Relaxed structures: In on CdSe(10-10)

The contact is strained to fit the semiconductor's face, in one or more orientations, and the learned potential PET-MAD chose the terminations. DFT then relaxed each cell, with the semiconductor's middle held.

A periodic cell with two interfaces (Cd22In32Se30), relaxed in r2SCAN:
84
Lattice="4.3461 7.0889 0 -4.3461 7.0889 0 0.4391 -1.4442 39.2042" pbc="T T T"
Se 0 0.879 0.627
Cd 0 3.544 0.627
Se 0 7.968 0.627
Cd 0 10.633 0.627
Cd 0 0 3.136
Se 0 4.424 3.136
Cd 0 7.088 3.136
Se 0 11.513 3.136
Cd -2.173 3.544 4.391
Cd 2.173 3.544 4.391
Se -2.173 7.968 4.391
Se 2.173 7.968 4.391
Se -2.129 4.417 6.908
Se 2.189 4.442 6.867
Cd -2.125 7.081 6.895
Cd 2.218 7.101 6.912
Cd 0.012 10.618 8.088
Se 0.062 0.895 8.169
Cd 0.055 3.561 8.173
Se 0.04 7.955 8.201
Se -0.155 11.694 10.507
Se 0.114 4.517 10.658
In 0.264 0.192 10.797
In -0.036 7.221 10.844
Se 2.296 8.325 11.638
In -2.263 4.05 12.09
In 2.245 3.76 12.27
In -2.044 8.049 12.608
In 2.513 8.338 14.471
In 2.573 5.311 14.715
In 1.01 10.933 14.841
In -3.472 7.03 15.063
In -0.337 7.668 15.151
Se -0.868 4.919 15.447
In 0.92 2.868 15.538
In 2.409 5.836 17.667
In 0.199 10.699 17.743
In -1.231 4.6 18.15
In -3.311 6.927 18.073
In -0.371 7.735 18.208
In 2.72 8.751 18.215
In 1.639 2.862 18.476
In 0.701 5.486 20.196
In 0.364 12.253 20.449
In 0.183 1.29 20.749
In 0.71 8.849 20.757
In 2.507 3.195 21.426
In -1.479 3.679 21.497
In -1.674 6.933 21.918
In 2.56 6.582 22.425
Se 2.483 3.851 24.035
Se -1.775 3.954 24.206
In -3.7 6.416 24.158
In 0.241 6.573 24.195
In 0.329 2.223 24.704
In 0.391 9.425 24.696
In 0.352 5.751 26.956
In 0.391 12.876 26.977
Se 0.393 3.051 27.399
Se 0.376 10.161 27.402
Se -1.774 6.508 28.542
Se 2.533 6.504 28.495
Cd -1.78 9.194 28.6
Cd 2.552 9.195 28.571
Cd 2.58 5.624 31.025
Se -1.758 2.947 31.089
Se 2.586 2.968 31.104
Cd -1.756 5.602 31.055
Se 0.41 -0.591 32.288
Cd 0.416 2.067 32.324
Se 0.415 6.504 32.297
Cd 0.415 9.162 32.323
Se 0.439 2.98 34.813
Cd 0.439 5.644 34.813
Se 0.439 10.069 34.813
Cd 0.439 12.733 34.813
Se -1.734 6.524 36.068
Se 2.612 6.524 36.068
Cd -1.734 9.189 36.068
Cd 2.612 9.189 36.068
Se -1.734 2.98 38.577
Se 2.612 2.98 38.577
Cd -1.734 5.644 38.577
Cd 2.612 5.644 38.577

A periodic cell with two interfaces (Cd24In33Se30), relaxed in r2SCAN:
87
Lattice="4.3461 7.0889 0 -4.3461 7.0889 0 -1.3978 -0.2751 40.6991" pbc="T T T"
Se 0 0.879 0.627
Cd 0 3.544 0.627
Se 0 7.968 0.627
Cd 0 10.633 0.627
Se 0 4.424 3.136
Cd -4.346 7.089 3.136
Cd 0 7.088 3.136
Se 0 11.513 3.136
Cd -2.173 3.544 4.391
Se -2.173 7.968 4.391
Se 2.173 7.968 4.391
Cd -2.173 10.633 4.391
Se -2.159 4.417 6.906
Se 2.181 4.411 6.909
Cd -2.166 7.08 6.902
Cd 2.183 7.075 6.887
Se 0 0.863 8.149
Se 0.018 7.943 8.149
Cd 0.014 10.597 8.135
Cd 0.01 3.518 8.157
Se 0.037 11.53 10.649
Se -0.005 4.43 10.683
Cd -4.447 7.173 10.695
Cd 0.135 7.162 10.695
Se -2.154 8.083 11.757
Se 2.188 7.962 12.119
In -2.143 10.776 12.104
In -2.177 3.563 12.185
In -2.186 7.794 14.557
In 2.273 4.458 14.843
In -2.177 4.468 14.883
In -0.08 2.438 15.809
In 0.109 6.277 15.804
In 0.048 9.53 15.875
In -4.426 6.314 15.991
In 2.125 7.871 17.47
In -2.313 10.793 17.771
In -2.464 4.261 17.898
In -2.389 7.589 17.926
In -0.012 5.796 18.801
In -0.126 9.261 19.146
In -0.536 12.84 19.106
In -0.339 2.469 19.172
In 1.826 7.574 20.787
In -3.07 7.339 20.963
In -2.406 11.227 21.179
In 0.979 11.019 21.405
In -0.764 5.633 21.676
In -0.772 2.586 22.139
In -0.889 8.868 22.542
In -0.421 13.15 23.264
In 0.918 6.368 23.943
In -3.421 8.896 24.361
Se 0.877 4.274 25.67
In 2.763 7.831 25.679
In -0.907 7.901 25.653
Se -3.562 5.385 25.803
In -1.715 3.5 26.266
In -0.95 10.58 26.544
In -1.412 6.892 28.318
In 2.914 6.961 28.41
Se -1.433 4.204 28.921
Se -1.374 11.403 29.087
Se -3.562 7.661 29.915
Se 0.739 7.648 29.993
Cd 0.752 3.238 30.064
Cd 0.794 10.306 30.184
Cd -3.562 6.802 32.474
Cd 0.776 6.767 32.517
Se -3.558 4.145 32.645
Se 0.77 4.107 32.576
Se -1.389 0.563 33.766
Cd -1.383 3.218 33.833
Se -1.398 7.664 33.772
Cd -1.405 10.321 33.821
Se -1.398 4.149 36.308
Cd -1.398 6.813 36.308
Cd 2.948 6.813 36.308
Se -1.398 11.238 36.308
Cd 0.775 3.269 37.563
Se -3.571 7.693 37.563
Se 0.775 7.693 37.563
Cd 0.775 10.358 37.563
Se -3.571 4.149 40.072
Se 0.775 4.149 40.072
Cd -3.571 6.813 40.072
Cd 0.775 6.813 40.072

A periodic cell with two interfaces (Cd33In48Se41), relaxed in r2SCAN:
122
Lattice="0 7.0889 0 -13.0384 0 0 -3.5999 1.6406 38.5864" pbc="T T T"
Se -13.038 0.879 0.627
Se -8.692 0.879 0.627
Se -4.346 0.879 0.627
Cd -13.038 3.544 0.627
Cd -8.692 3.544 0.627
Cd -4.346 3.544 0.627
Se -13.038 4.424 3.136
Se -8.692 4.424 3.136
Se -4.346 4.424 3.136
Cd -13.038 7.088 3.136
Cd -8.692 7.088 3.136
Cd -4.346 7.088 3.136
Se -10.865 0.879 4.391
Se -6.519 0.879 4.391
Se -2.173 0.879 4.391
Cd -10.865 3.544 4.391
Cd -6.519 3.544 4.391
Cd -2.173 3.544 4.391
Se -10.885 4.419 6.901
Se -6.564 4.434 6.874
Se -2.166 4.422 6.882
Cd -10.877 7.082 6.899
Cd -6.527 7.093 6.901
Cd -2.161 7.085 6.904
Cd -4.373 3.514 8.026
Se -8.704 0.89 8.135
Se -4.347 0.866 8.141
Se -13.034 0.86 8.179
Cd -13.049 3.52 8.16
Cd -8.713 3.55 8.172
Se -4.421 4.439 10.522
Se -13.118 4.409 10.667
Se -8.735 4.477 10.662
Cd -12.99 7.106 10.714
Cd -4.376 7.13 10.68
Cd -8.736 7.192 10.668
Se -2.176 0.908 11.915
Se -6.538 1.024 11.907
Se -10.868 0.98 12.04
In -2.303 3.641 12.066
In -6.538 3.77 12.144
In -10.919 3.767 12.388
In -9.938 6.293 14.129
In -1.713 7.252 14.64
In -7.113 7.483 14.635
In -2.838 4.399 14.731
In -12.758 4.836 14.675
In -6.401 4.559 14.905
In -4.46 6.593 16.081
In -14.093 2.514 16.24
In -4.585 2.456 16.184
In -8.176 2.658 16.187
In -11.057 2.925 16.448
In -11.805 7.019 16.534
In -9.037 5.659 17.13
In -14.215 5.531 17.983
In -4.207 4.893 18.509
In -7.722 0.925 18.705
In -14.337 1.553 19.015
In -7.193 4.021 18.98
In -11.455 4.433 19.018
In -4.493 1.494 19.069
In -10.978 1.214 19.204
In -9.247 5.872 20.695
In -5.987 6.312 20.79
In -2.658 6.585 20.93
In -2.579 3.535 20.989
In -12.595 6.41 21.085
In -8.947 2.543 21.242
In -12.572 2.799 21.461
In -5.69 2.916 21.588
In -10.162 7.11 23.294
In -7.016 7.909 23.273
In -3.898 8.022 23.333
In -5.455 5.111 23.556
In -13.851 8.043 23.557
In -10.45 3.018 23.876
In -12.738 5.026 23.965
In -2.525 3.924 24.074
In -8.268 5.046 24.468
In -3.678 6.165 25.813
In -7.882 2.044 25.973
In -12.239 1.814 26.064
In -3.565 2.162 26.23
Se -12.064 6.081 26.67
Se -8.047 6.249 26.992
In -5.594 5.328 27.747
In -14.566 6.286 27.7
Se -14.375 2.06 27.89
Se -10.08 2.526 27.902
Se -5.804 2.61 27.871
In -10.121 5.125 28.093
Cd -10.075 1.666 30.395
Cd -5.747 1.655 30.351
Se -14.448 6.034 30.44
Se -5.75 6.062 30.384
Cd -14.449 1.642 30.514
Se -10.11 6.059 30.546
Se -12.243 2.495 31.695
Se -7.905 2.496 31.679
Se -3.609 2.521 31.689
Cd -12.327 5.137 31.724
Cd -7.867 5.148 31.708
Cd -3.599 5.184 31.683
Cd -12.292 1.64 34.195
Cd -7.946 1.64 34.195
Cd -3.6 1.64 34.195
Se -12.292 6.064 34.195
Se -7.946 6.064 34.195
Se -3.6 6.064 34.195
Se -14.465 2.52 35.45
Se -10.119 2.52 35.45
Se -5.773 2.52 35.45
Cd -14.465 5.185 35.45
Cd -10.119 5.185 35.45
Cd -5.773 5.185 35.45
Cd -14.465 1.64 37.959
Cd -10.119 1.64 37.959
Cd -5.773 1.64 37.959
Se -14.465 6.064 37.959
Se -10.119 6.064 37.959
Se -5.773 6.064 37.959

A periodic cell with two interfaces (Cd31In46Se38), relaxed in r2SCAN:
115
Lattice="4.3461 7.0889 0 -8.6922 7.0889 0 1.5524 -2.8088 36.079" pbc="T T T"
Se 0 0.879 0.627
Cd -4.346 3.544 0.627
Cd 0 3.544 0.627
Se -4.346 7.968 0.627
Se 0 7.968 0.627
Cd -4.346 10.633 0.627
Cd 0 0 3.136
Se -4.346 4.424 3.136
Se 0 4.424 3.136
Cd -4.346 7.088 3.136
Cd 0 7.089 3.136
Se -4.346 11.513 3.136
Cd -2.173 3.544 4.391
Cd 2.173 3.544 4.391
Se -6.519 7.968 4.391
Se -2.173 7.968 4.391
Se 2.173 7.968 4.391
Cd -2.173 10.633 4.391
Se -2.215 4.437 6.878
Se 2.195 4.412 6.888
Cd -6.535 7.058 6.897
Cd -2.157 7.094 6.896
Cd 2.156 7.071 6.88
Se -2.176 11.493 6.901
Cd -0.017 3.499 8.018
Se -0.025 0.854 8.119
Cd -4.359 3.587 8.213
Se -4.341 7.951 8.156
Se 0.009 7.991 8.171
Cd -4.338 10.629 8.186
Se -0.064 4.488 10.466
Cd -0.183 0.022 10.655
Se -4.447 4.545 10.697
Se -4.285 11.518 10.681
In -4.053 7.238 10.757
In 0.203 7.199 10.778
Se -6.508 8.144 11.594
In 2.112 3.753 11.978
In -2.22 3.695 12.154
In -1.975 8.055 12.551
In -2.204 10.934 12.626
In 2.378 7.898 12.681
In 1.566 5.341 14.302
In -1.434 5.566 14.348
In -6.442 7.533 14.302
In -4.499 4.932 14.591
In 0.302 8.344 14.791
In -4.031 12.369 14.805
In -3.526 7.891 15.104
In -0.472 1.753 15.156
In 2.092 3.095 16.244
In -1.752 3.901 16.87
In 2.29 6.839 16.941
In -3.529 10.213 16.949
In -0.541 10.293 17.03
In -1.217 6.988 17.317
In -4.656 6.324 17.549
In 0.959 -0.75 17.642
In -0.393 1.894 18.75
In 2.639 1.698 18.834
In 0.857 4.887 18.839
In 0.832 8.455 19.174
In -2.914 8.331 19.522
In -3.473 4.556 19.616
In -2.356 11.432 19.833
In 3.484 5.73 20.136
In -0.993 4.007 21.122
In 3.727 3.01 21.358
In -5.604 6.816 21.39
In -0.659 9.58 21.64
In -0.562 1.098 21.738
In 0.676 6.618 21.688
In -2.538 7.027 22.191
In 1.802 1.786 23.366
In -2.847 1.818 23.62
In -2.82 11.482 23.565
In 1.434 4.642 23.742
In -2.823 4.676 23.862
Se -2.78 8.698 24.498
In -0.493 0.992 25.195
Se 3.689 5.324 25.288
In -5.182 7.855 25.382
Se -5.047 5.178 25.463
Se -0.644 5.221 25.529
In -0.387 7.914 25.483
Cd 3.712 4.349 27.761
Se -0.621 1.591 27.896
Se -5.005 8.736 27.926
Cd -0.622 4.249 28
Cd -4.989 4.295 27.952
Se -0.621 8.711 28.033
Cd 1.533 0.719 29.195
Se -7.19 5.147 29.166
Se 1.58 5.136 29.175
Se -2.811 5.162 29.195
Cd -2.843 7.813 29.186
Cd 1.581 7.786 29.204
Se -2.794 1.615 31.688
Se 1.552 1.615 31.688
Cd -2.794 4.28 31.688
Cd 1.552 4.28 31.688
Se -2.794 8.704 31.688
Cd -2.794 11.369 31.688
Cd -0.621 0.735 32.943
Se -4.967 5.16 32.943
Se -0.621 5.16 32.943
Se 3.725 5.16 32.943
Cd -4.967 7.824 32.943
Cd -0.621 7.824 32.943
Se -0.621 1.615 35.452
Se 3.725 1.615 35.452
Cd -4.967 4.28 35.452
Cd -0.621 4.28 35.452
Cd 3.725 4.28 35.452
Se -0.621 8.704 35.452
